Relaxed structures: amorphous Hf53Si25Sr22 oxide

A learned potential made each cell by melting and quenching, and DFT then relaxed it at 0 K.

A cell of the glass, with its volume free (Hf19O64Si9Sr8), relaxed in r2SCAN+rVV10:
100
Lattice="11.2045 0 0 0 11.2045 0 0 0 11.2045" pbc="T T T"
O 5.759 9.961 0.237
O 4.361 1.498 0.466
O 2.459 5.695 0.766
O 2.842 8.551 0.93
O 11.031 4.747 0.955
Hf 6.103 2.352 1.069
O 5.229 6.522 1.057
Sr 9.399 0.728 1.242
O 7.068 4.322 1.398
Hf 9.119 5.08 1.433
O 9.861 7.148 1.365
O 6.923 0.667 2.047
O 7.71 8.547 2.011
O 9.287 3.116 2.134
Hf 6.27 9.978 2.149
O 1.85 10.447 2.28
Si 2.842 9.142 2.445
O 4.386 9.623 2.781
O 5.421 2.906 2.929
O 11.069 1.54 3.133
Sr 1.603 5.805 3.091
Hf 9.463 7.987 3.138
O 10.359 9.79 3.08
Sr 6.024 5.683 3.337
O 8.648 5.826 3.331
Si 10.202 2.916 3.451
O 2.414 8.055 3.535
Hf 0.549 10.984 3.788
O 11.106 4.19 3.924
O 3.725 4.683 3.963
O 3.17 2.036 4.123
Si 4.346 3.224 4.122
O 6.752 10.182 4.164
Sr 7.058 1.458 4.391
O 10.673 7.117 4.559
O 9.222 2.819 4.746
O 6.212 7.603 4.83
O 2.383 10.761 4.769
O 8.699 8.733 4.976
Si 7.09 8.925 5.112
Si 3.332 0.789 5.153
Hf 9.274 5.078 5.263
Sr 3.969 8.804 5.264
O 5.243 2.904 5.446
O 4.754 0.2 5.613
O 0.13 0.437 5.664
Sr 0.826 2.837 5.937
O 7.484 4.503 5.875
Hf 10.259 8.102 6.32
O 0.869 9.125 6.467
O 2.721 1.313 6.607
O 8.976 6.616 6.627
O 10.601 4.552 6.701
O 6.766 9.27 6.676
O 7.059 1.128 6.806
Hf 6.438 3.261 7.109
O 3.515 7.228 7.09
O 1.891 4.771 7.207
Hf 1.307 11.022 7.177
O 3.154 9.959 7.385
O 5.32 4.848 7.471
Sr 6.755 6.825 7.492
O 0.427 6.951 7.451
O 9.469 9.738 7.587
Hf 4.452 0.366 7.711
Si 0.418 5.331 7.687
Hf 7.671 10.771 7.729
Hf 2.051 8.237 8.04
Hf 3.596 5.499 8.15
O 0.416 1.307 8.335
O 5.003 2.226 8.318
O 7.827 3.159 8.622
O 5.923 10.576 8.85
O 1.034 9.812 8.991
O 8.784 0.599 9.082
O 3.15 0.726 9.169
O 0.086 4.997 9.212
O 2.3 6.777 9.463
Hf 10.253 10.07 9.527
O 2.999 4.235 9.632
Si 8.526 2.151 9.656
O 4.964 6.189 9.65
O 10.035 8.126 9.767
O 6.952 8.317 9.757
O 4.168 8.78 9.778
Si 0.238 1.72 9.9
Hf 3.828 2.47 9.992
Si 5.68 9.337 9.97
O 10.054 2.574 10.114
O 1.457 2.554 10.61
O 5.446 3.574 10.707
O 0.044 0.333 10.753
Hf 1.219 4.664 10.77
O 8.167 5.97 10.949
O 7.702 1.96 11.029
Hf 6.242 5.37 11.021
Hf 3.62 7.062 11.061
Hf 8.638 8.037 11.126
O 9.009 10.002 11.134
Sr 2.52 10.735 11.097

A cell of the glass, with its volume free (Hf19O64Si9Sr8), relaxed in r2SCAN+rVV10:
100
Lattice="11.2538 0 0 0 11.2538 0 0 0 11.2538" pbc="T T T"
O 4.374 2.59 0.166
O 10.176 3.756 0.309
O 8.128 5.996 0.416
O 5.408 9.395 0.447
O 9.231 11.028 0.517
Si 4.694 5.045 0.6
O 2.336 7.678 0.709
O 10.674 7.724 0.653
Hf 7.217 10.579 0.684
O 3.12 4.785 0.768
Hf 10.145 5.735 0.983
O 7.999 2.621 1.109
O 5.922 4.308 1.306
Hf 6.703 7.293 1.28
Hf 5.95 2.287 1.355
O 4.751 6.553 1.393
Si 3.094 0.419 1.58
O 0.822 5.603 1.572
Sr 11.212 9.935 1.567
O 4.684 0.485 1.885
O 7.62 8.933 1.865
O 2.312 1.776 1.966
O 2.572 10.167 2.048
Hf 2.587 6.239 2.174
O 7.04 0.54 2.472
O 9.608 5.136 2.818
O 7.321 6.403 2.994
Sr 9.109 1.77 3.094
O 5.136 2.483 3.354
O 3.049 4.683 3.616
O 9.725 10.589 3.56
Hf 2.97 2.576 3.726
Si 8.267 5.258 3.689
O 2.77 7.639 3.745
Hf 5.494 0.354 3.838
O 7.636 3.748 3.918
O 3.442 0.521 4.173
Sr 8.283 8.432 4.161
Hf 2.832 9.673 4.155
O 1.089 2.286 4.322
O 0.858 9.935 4.329
O 5.078 9.672 4.384
Si 10.647 10.4 4.876
Hf 6.095 3.207 5.142
O 8.609 5.921 5.155
O 6.504 1.239 5.344
O 5.577 5.244 5.255
O 10.719 0.619 5.64
O 3.888 3.097 5.57
Hf 3.57 5.258 5.563
O 6.634 7.678 5.714
Si 0.552 1.836 5.77
O 10.065 9.266 5.875
O 1.561 5.193 6.002
O 3.01 9.419 6.122
Hf 4.979 8.683 6.192
O 10.992 3.136 6.349
Hf 7.099 5.877 6.511
O 1.783 1.414 6.735
O 3.81 7.013 6.709
Sr 1.209 7.682 6.664
O 7.111 3.831 6.791
Si 0.576 4.38 7.032
O 10.742 5.517 7.402
O 3.857 4.585 7.547
O 6.1 9.519 7.546
Hf 3.165 2.69 7.639
Sr 8.881 9.279 8.067
O 4.995 1.938 8.249
O 1.417 3.748 8.235
O 6.022 6.44 8.18
Sr 7.42 1.937 8.253
O 8.543 6.363 8.375
O 10.794 7.841 8.625
Hf 3.931 6.24 8.721
Si 10.166 6.333 8.66
Sr 1.325 11.202 8.847
O 1.992 6.506 9.029
O 10.154 10.927 9.085
O 2.666 1.85 9.364
Hf 5.816 9.114 9.488
O 4.282 10.43 9.48
Hf 7.123 5.736 9.824
O 4.124 7.943 9.785
Hf 4.458 1.15 10.037
O 7.854 3.858 9.954
O 7.468 10.11 9.951
O 9.173 1.808 10.078
O 10.668 5.801 10.094
O 1.537 9.273 10.175
O 5.08 5.256 10.252
Si 10.024 0.458 10.49
Hf 0.882 7.445 10.48
O 6.762 7.571 10.493
O 6.327 0.977 10.988
Si 8.801 3.083 11.047
O 0.235 0.808 11.061
Sr 1.437 3.114 11.115
O 2.985 0.126 11.25
Hf 3.364 9.293 11.183

A cell of the glass, with its volume free (Hf19O64Si9Sr8), relaxed in r2SCAN+rVV10:
100
Lattice="11.153 0 0 0 11.153 0 0 0 11.153" pbc="T T T"
O 2.182 9.616 0.056
Hf 4.071 8.741 0.177
O 3.033 4.892 0.405
O 7.758 0.596 0.506
O 0.834 6.42 0.474
O 0.617 0.632 1.146
Hf 2.637 0.305 1.319
Hf 10.343 7.064 1.252
Sr 8.703 2.705 1.436
Sr 4.817 3.479 1.464
O 7.232 6.97 1.56
O 3.513 7.446 1.628
O 4.294 10.205 1.594
O 10.015 9.02 1.745
Sr 7.359 9.618 1.83
O 6.964 4.276 2.03
Hf 2.182 6.007 2.102
O 2.938 2.035 2.221
O 9.186 5.565 2.27
O 0.787 3.954 2.536
Hf 10.953 10.599 2.491
Si 7.494 5.69 2.593
O 0.244 6.613 2.944
O 9.656 0.901 3.031
O 3.303 4.585 3.114
O 1.751 10.473 3.093
Sr 3.626 8.904 3.643
Hf 10.559 4.939 3.706
Hf 2.245 3.086 3.797
O 9.344 3.237 4.025
O 2.431 6.931 3.997
O 7.153 5.938 4.13
O 7.824 10.291 4.273
Si 9.968 1.773 4.384
O 0.457 1.954 4.529
O 3.056 1.098 4.62
O 10.882 10.259 4.622
O 5.665 8.975 4.709
O 1.092 4.822 5.053
Hf 1.517 11.144 5.164
O 5.788 0.506 5.301
O 9.682 5.713 5.343
Si 1.857 6.294 5.334
Si 6.491 10.224 5.252
O 5.103 3.394 5.52
O 9.389 1.121 5.767
Sr 7.56 3.868 5.771
O 9.232 8.151 5.807
Hf 9.203 10.147 5.769
O 2.656 3.09 5.963
O 2.67 9.701 5.984
Hf 4.38 1.669 6.052
O 0.668 7.177 6.068
Sr 6.529 7.21 6.144
Si 10.192 6.931 6.242
O 3.094 6.21 6.379
O 7.204 9.893 6.735
O 0.934 0.972 6.856
Hf 0.748 3.241 6.942
Hf 3.867 4.462 7.041
O 10.008 3.902 7.134
O 5.806 5.169 7.343
Si 3.427 9.766 7.444
O 3.83 0.204 7.608
O 4.77 8.849 7.557
O 9.949 10.015 7.698
O 1.79 4.487 7.935
O 10.084 6.847 7.874
O 4.587 2.576 7.97
O 7.501 3.009 8.106
Hf 10.757 0.648 8.321
O 2.271 9.257 8.515
Sr 1.445 6.718 8.654
O 7.406 7.73 8.723
O 0.115 2.537 8.783
Hf 6.22 9.472 8.883
Hf 9.268 3.496 8.994
Hf 9.413 8.392 9.006
Hf 6.105 4.027 9.068
O 3.978 4.75 9.092
O 6.556 0.373 9.164
O 9.074 1.303 9.383
Hf 4.575 1.148 9.48
O 7.821 4.981 9.705
O 0.771 11.132 9.66
O 0.144 8.583 9.797
Si 1.349 9.657 9.825
O 8.277 9.932 9.831
O 4.546 10.207 9.852
Si 7.927 0.371 10.087
O 3.477 7.154 10.071
O 5.626 2.593 10.44
Si 3.923 5.645 10.429
Hf 7.2 6.704 10.637
O 9.151 7.281 10.722
O 3.093 1.324 10.769
O 9.955 3.654 10.844
O 5.518 5.519 10.818
O 6.059 8.449 10.788
Sr 1.115 3.066 11.13

A cell of the glass, with its volume free (Hf19O64Si9Sr8), relaxed in r2SCAN+rVV10:
100
Lattice="11.1414 0 0 0 11.1414 0 0 0 11.1414" pbc="T T T"
O 0.405 10.705 0.394
Hf 5.679 5.52 0.538
Si 9.636 6.337 0.55
O 5.512 9.906 0.64
O 6.861 3.889 0.882
O 0.048 6.307 0.892
O 9.049 7.793 0.941
Hf 9.686 9.707 1.068
O 2.37 2.32 1.186
Sr 4.15 0.563 1.396
O 8.371 11.115 1.357
O 3.198 6.533 1.467
O 2.733 9.353 1.493
Hf 1.454 7.441 1.582
Hf 4.762 8.387 1.573
Si 1.385 10.325 1.644
O 8.879 5.41 1.68
O 6.077 6.916 1.888
O 8.778 2.776 2.054
Si 7.942 4.143 2.055
O 4.554 4.391 2.094
O 0.326 9.173 2.258
O 6.311 1.291 2.503
O 11.101 2.068 2.61
O 1.886 0.193 2.758
Hf 1.846 2.362 3.119
O 6.232 9.395 3.212
O 9.102 9.417 3.18
Hf 7.609 10.968 3.214
Si 9.754 2.433 3.343
O 1.926 4.36 3.336
Sr 7.968 7.229 3.306
Hf 5.459 2.958 3.43
O 7.159 4.441 3.424
Hf 3.434 5.613 3.446
O 1.102 7.06 3.473
O 3.803 1.886 3.58
O 4.034 7.82 3.627
O 9.046 1.13 4.06
Hf 10.952 8.609 4.314
O 9.764 3.62 4.431
O 4.595 4.413 4.687
Hf 5.256 8.759 4.835
O 1.25 1.774 5.044
Sr 0.292 5.225 4.996
O 9.824 7.254 5.099
Sr 2.297 10.719 5.124
O 6.297 2.361 5.166
O 10.802 10.386 5.194
O 6.641 7.326 5.364
O 2.761 5.807 5.494
O 4.712 10.592 5.493
O 7.471 10.931 5.501
O 1.441 8.502 5.664
Sr 7.758 4.184 5.855
Hf 9.463 0.44 6.041
Hf 5.912 0.818 6.328
O 4.489 7.741 6.534
Hf 3.984 4.345 6.609
Si 1.293 1.894 6.654
O 1.717 3.505 6.815
Hf 2.364 7.239 6.823
Si 5.97 6.995 6.859
O 5.659 5.403 7.022
O 2.426 0.862 7.216
O 8.507 2.104 7.164
O 4.541 2.515 7.249
O 11.028 1.277 7.251
O 0.665 6.25 7.502
Sr 9.367 7.749 7.555
O 9.296 10.309 7.581
O 8.405 5.576 7.772
O 6.793 7.839 7.923
O 3.089 5.544 8.116
O 5.543 0.298 8.258
O 10.476 3.63 8.415
Hf 1.077 4.517 8.514
Si 9.192 2.653 8.56
O 3.031 8.183 8.589
O 0.819 9.681 8.711
Hf 3.769 1.215 8.751
Hf 10.382 10.859 9.107
O 2.249 2.722 9.217
Si 8.137 5.225 9.309
O 8.067 3.561 9.388
Si 2.152 9.271 9.497
Sr 5.771 9.285 9.478
O 9.43 1.438 9.619
O 3.131 10.553 9.75
Hf 3.145 6.532 9.987
O 6.909 5.836 10.137
O 9.45 5.818 10.165
O 9.318 9.705 10.231
O 4.296 4.894 10.413
O 1.728 5.068 10.359
O 4.485 2.002 10.503
O 1.789 8.102 10.64
O 4.728 7.462 10.825
Hf 3.019 3.406 10.895
Sr 7.321 1.673 11.134

A cell of the glass, with its volume free (Hf19O64Si9Sr8), relaxed in r2SCAN+rVV10:
100
Lattice="10.9681 0 0 0 10.9681 0 0 0 10.9681" pbc="T T T"
O 2.467 9.806 0.103
Si 9.462 2.387 0.471
O 4.375 1 0.634
Si 3.408 2.231 0.637
Sr 6.145 3.545 0.565
Hf 4.711 10.008 0.611
O 0.645 7.836 0.946
O 1.863 1.796 0.985
O 1.731 4.697 1.024
O 10.368 3.344 1.45
O 8.206 6.619 1.507
O 6.473 10.494 1.505
O 8.688 1.431 1.552
Sr 10.51 5.866 1.679
O 3.722 3.31 1.849
O 4.615 8.445 1.837
O 0.102 10.532 1.817
Hf 3.433 5.657 1.852
O 5.365 5.496 2.098
O 7.877 4.042 2.224
Hf 1.447 3.201 2.512
Hf 0.981 8.751 2.682
O 2.54 7.247 2.779
Hf 7.189 0.714 2.932
O 5.786 2.091 2.901
Si 10.454 0.149 3.234
Hf 7.045 5.614 3.165
Si 3.721 8.373 3.162
Hf 9.28 3.306 3.426
O 2.738 9.627 3.374
O 10.866 1.72 3.497
O 8.963 10.639 3.494
O 2.74 4.65 3.616
O 0.235 4.266 3.795
O 10.791 7.576 3.799
O 2.446 2.15 3.922
Hf 4.481 3.109 4.017
O 0.477 10.369 4.33
O 5.996 4.409 4.445
O 8.799 5.076 4.384
O 4.507 7.826 4.424
O 8.198 2.116 4.496
O 6.435 10.629 4.507
O 7.398 7.218 4.607
Hf 1.383 1.106 5.342
O 4.516 1.482 5.332
Hf 9.441 6.866 5.281
Hf 1.552 4.685 5.369
Si 5.48 0.239 5.682
Hf 5.93 7.949 5.759
O 3.77 4.051 5.937
Sr 8.693 0.135 6.075
O 0.141 5.987 6.175
O 2.639 6.297 6.194
O 9.435 8.671 6.172
Sr 1.196 8.418 6.328
O 1.322 2.961 6.376
O 5.008 9.784 6.383
Sr 7.597 4.014 6.45
O 10.81 0.976 6.588
O 2.382 10.876 6.562
O 5.294 6.277 6.693
Si 3.899 5.457 6.757
O 6.397 0.829 6.909
O 8.708 6.322 7.234
O 9.859 3.951 7.42
O 6.633 8.338 7.619
Sr 4.353 2.49 7.887
O 8.79 1.786 8.122
Hf 10.772 2.329 8.086
Hf 8.716 8.248 8.093
Si 2.636 10.694 8.174
O 3.723 5.024 8.327
Hf 10.511 5.591 8.396
O 8.185 10.123 8.416
Hf 6.114 10.289 8.352
O 6.533 3.252 8.528
O 10.65 7.787 8.462
O 2.253 9.128 8.455
O 4.136 0.15 8.572
O 1.619 0.792 8.953
Si 7.574 2.171 9.112
O 0.782 3.897 9.085
O 1.35 6.358 9.293
Sr 5.361 6.863 9.313
O 6.762 0.879 9.696
Hf 2.402 4.803 9.938
Hf 1.097 8.269 9.967
O 5.523 9.243 10.001
O 8.103 7.84 10.054
O 10.776 9.788 10.148
O 3.568 3.074 10.238
O 9.558 5.722 10.246
O 10.432 1.597 10.39
O 8.29 2.942 10.443
O 6.853 5.54 10.448
Si 8.141 6.394 10.837
Hf 0.991 0.218 10.859
O 3.609 6.145 10.902
Sr 8.402 10.151 10.95

A cell of the glass, with its volume free (Hf19O64Si9Sr8), relaxed in r2SCAN+rVV10:
100
Lattice="11.2534 0 0 0 11.2534 0 0 0 11.2534" pbc="T T T"
Hf 6.612 0.328 0.002
O 10.777 4.739 0.022
Si 9.672 10.211 0.437
Hf 6.692 3.373 0.523
O 4.831 4.632 0.54
Hf 1.045 0.951 0.587
O 8.072 10.205 0.663
O 7.841 1.733 0.808
Sr 2.948 8.958 0.763
O 7.681 5.224 0.855
O 5.091 7.55 0.894
O 10.388 0.342 0.97
O 5.305 10.528 1.074
O 10.293 8.943 1.242
O 2.635 0.15 1.42
Hf 11.241 4.369 1.819
Hf 4.55 6.045 1.982
O 0.884 2.505 2.055
O 5.358 1.717 2.333
O 11.173 6.467 2.432
O 2.839 7.039 2.354
Sr 6.567 8.821 2.501
Hf 4.119 0.16 2.677
O 6.754 3.636 2.736
O 9.554 3.954 2.716
Sr 9.144 1.484 2.815
O 1.704 4.931 2.814
Hf 8.02 5.292 2.793
O 8.584 7.255 2.796
O 4.151 3.983 3.214
O 6.072 6.232 3.23
Si 1.458 6.647 3.151
Hf 10.182 8.349 3.167
Si 5.407 2.96 3.359
O 0.984 8.381 3.475
O 3.977 9.597 3.532
O 9.278 10.175 3.65
O 3.074 1.453 3.842
Hf 2.227 3.199 3.796
O 5.86 11.116 4.44
O 7.851 5.027 4.826
O 1.59 6.518 4.809
O 5.601 2.466 4.925
O 6.066 8.254 4.92
O 0.436 3.314 5.004
O 10.174 1.147 5.092
O 10.277 8.437 5.345
Hf 6.434 6.367 5.373
Hf 4.698 9.566 5.423
O 2.615 4.259 5.49
Hf 9.857 10.456 5.522
Si 5.488 0.982 5.566
Hf 1.13 8.403 5.582
O 0.631 10.414 5.647
Si 11.027 2.208 6.002
O 4.906 5.407 5.983
O 10.313 5.672 5.971
O 4.087 0.323 6.129
O 2.885 9.188 6.302
Hf 0.909 5.241 6.395
Hf 8.786 4.532 6.582
Si 3.689 4.649 6.657
O 6.585 0.871 6.805
O 0.989 1.549 6.91
O 9.854 2.845 6.936
O 7.5 6.567 7.022
O 8.497 10.301 7.063
Hf 2.134 11.07 7.09
O 0.827 7.224 7.238
O 5.86 9.616 7.275
O 3.819 3.244 7.409
O 7.043 4.05 7.414
O 2.868 5.771 7.527
Si 6.997 10.706 7.623
Sr 9.537 7.653 7.731
O 0.868 4.062 8.027
O 0.748 10.037 8.23
O 9.262 5.257 8.474
O 2.925 0.783 8.579
Sr 5.705 2.415 8.554
Hf 2.172 2.633 8.692
Hf 7.234 5.459 8.926
Hf 2.114 7.074 8.982
O 6.875 11.051 9.238
O 5.197 5.589 9.389
O 3.262 8.5 9.396
Sr 10.066 3.274 9.536
O 7.777 7.257 9.663
Sr 5.653 8.367 9.714
Si 0.355 9.602 9.731
O 3.438 3.529 9.928
O 0.429 7.951 9.86
O 7.466 3.713 9.984
O 10.016 9.953 10.089
O 0.924 2.055 10.226
Si 4.04 4.948 10.36
O 2.811 5.995 10.564
O 5.571 1.939 10.845
O 1.195 10.362 10.868
Sr 9.563 6.827 11.224
